Relaxed structures: Pm-3m RbHgF3(100) on Fm-3m BaSe(100)

1 cell of RbHgF3(100) on 1 of BaSe(100), with [001] along [011]; the film is strained by +3.2% and +3.2% in the plane and −2.0% along its normal. The learned potential PET-MAD placed the film on the substrate, for up to three pairs of terminations. DFT then relaxed up to 6 Å on each side of the interface, with the rest of the substrate held and the rest of the film rigid, and the same atoms of each slab alone.

The interface (6 Ba, 15 F, 5 Hg, 5 Rb and 6 Se atoms), relaxed in r2SCAN+rVV10:
37
Lattice="4.6734 0 0 0 4.6734 0 0 0 51.84" pbc="T T F"
Se 0.002 0.005 6.579
Ba 2.339 2.341 6.602
Ba 0.003 0.005 9.832
Se 2.338 2.343 9.837
Se 0 0 13.152
Ba 2.337 2.337 13.152
Ba 0 0 16.457
Se 2.337 2.337 16.457
Ba 2.335 2.332 19.701
Se 4.67 4.67 19.817
Se 2.304 2.352 22.838
Ba 4.639 0.016 23.503
Hg 2.417 2.243 25.32
F 0.11 1.792 25.519
F 2.881 4.545 25.536
F 2.36 2.27 27.523
Rb 4.657 0.037 27.754
F 2.335 0.008 29.737
Hg 2.335 2.345 29.737
F 4.671 2.345 29.737
Rb 4.671 0.008 31.955
F 2.335 2.345 31.955
F 2.335 0.008 34.174
Hg 2.335 2.345 34.174
F 4.671 2.345 34.174
Rb 4.671 0.008 36.392
F 2.335 2.345 36.392
F 2.335 0.008 38.611
Hg 2.335 2.345 38.611
F 4.671 2.345 38.611
Rb 4.664 0 40.691
F 2.333 2.343 40.83
F 2.326 0.008 42.909
F 4.667 2.338 42.912
Hg 2.329 2.345 43.047
Rb 4.664 0.004 44.697
F 2.312 2.349 45.208

The strained slab of Pm-3m RbHgF3(100) alone (15 F, 5 Hg and 5 Rb atoms), relaxed in r2SCAN+rVV10:
25
Lattice="4.6734 0 0 0 4.6734 0 0 0 33.6" pbc="T T F"
Hg 2.293 2.383 6.865
F 2.292 0.045 6.956
F 4.63 2.383 6.957
Rb 4.632 0.051 9.069
F 2.295 2.37 9.085
F 2.3 0.049 11.291
Hg 2.3 2.385 11.291
F 4.636 2.385 11.291
Rb 4.636 0.049 13.509
F 2.3 2.385 13.509
F 2.3 0.049 15.728
Hg 2.3 2.385 15.728
F 4.636 2.385 15.728
Rb 4.636 0.049 17.947
F 2.3 2.385 17.947
F 2.3 0.049 20.165
Hg 2.3 2.385 20.165
F 4.636 2.385 20.165
Rb 4.629 0.041 22.245
F 2.298 2.384 22.384
F 2.291 0.049 24.463
F 4.632 2.379 24.466
Hg 2.294 2.386 24.602
Rb 4.629 0.045 26.251
F 2.277 2.39 26.762

The interface (6 Ba, 15 F, 5 Hg, 5 Rb and 6 Se atoms), relaxed in r2SCAN+rVV10:
37
Lattice="4.6734 0 0 0 4.6734 0 0 0 53.76" pbc="T T F"
Se 0.002 0.005 7.276
Ba 2.339 2.341 7.299
Ba 0.003 0.005 10.528
Se 2.338 2.343 10.534
Se 0 0 13.849
Ba 2.337 2.337 13.849
Ba 0 0 17.154
Se 2.337 2.337 17.154
Se 0.014 0.007 20.467
Ba 2.351 2.344 20.471
Se 2.361 2.351 23.734
Ba 0.028 0.015 23.813
F 4.667 0.026 26.443
Rb 2.482 2.362 27.071
Hg 0.116 0.033 28.656
F 2.45 0.022 28.787
F 0.142 2.366 28.781
F 0.159 4.659 30.872
Rb 2.41 2.449 31.058
Hg 0.098 0.084 33.083
F 2.434 0.084 33.083
F 0.098 2.421 33.083
F 0.098 0.084 35.301
Rb 2.434 2.421 35.301
Hg 0.098 0.084 37.52
F 2.434 0.084 37.52
F 0.098 2.421 37.52
F 0.098 0.084 39.738
Rb 2.434 2.421 39.738
Hg 0.098 0.084 41.957
F 2.434 0.084 41.957
F 0.098 2.421 41.957
F 0.089 0.075 44.153
Rb 2.428 2.414 44.249
F 2.427 0.081 46.321
F 0.089 2.413 46.327
Hg 0.09 0.083 46.41

The strained slab of Pm-3m RbHgF3(100) alone (15 F, 5 Hg and 5 Rb atoms), relaxed in r2SCAN+rVV10:
25
Lattice="4.6734 0 0 0 4.6734 0 0 0 33.6" pbc="T T F"
F 0.12 0.521 6.879
Rb 2.464 2.223 7.353
Hg 0.124 0.044 8.992
F 2.462 4.585 9.078
F 0.13 2.409 9.225
F 0.125 0.043 11.215
Rb 2.449 2.457 11.328
Hg 0.123 0.097 13.418
F 2.459 0.097 13.418
F 0.123 2.434 13.418
F 0.123 0.097 15.636
Rb 2.459 2.434 15.636
Hg 0.123 0.097 17.855
F 2.459 0.097 17.855
F 0.123 2.434 17.855
F 0.123 0.097 20.073
Rb 2.459 2.434 20.073
Hg 0.123 0.097 22.292
F 2.459 0.097 22.292
F 0.123 2.434 22.292
F 0.114 0.088 24.488
Rb 2.453 2.428 24.584
Hg 0.115 0.096 26.745
F 2.452 0.094 26.656
F 0.114 2.427 26.663
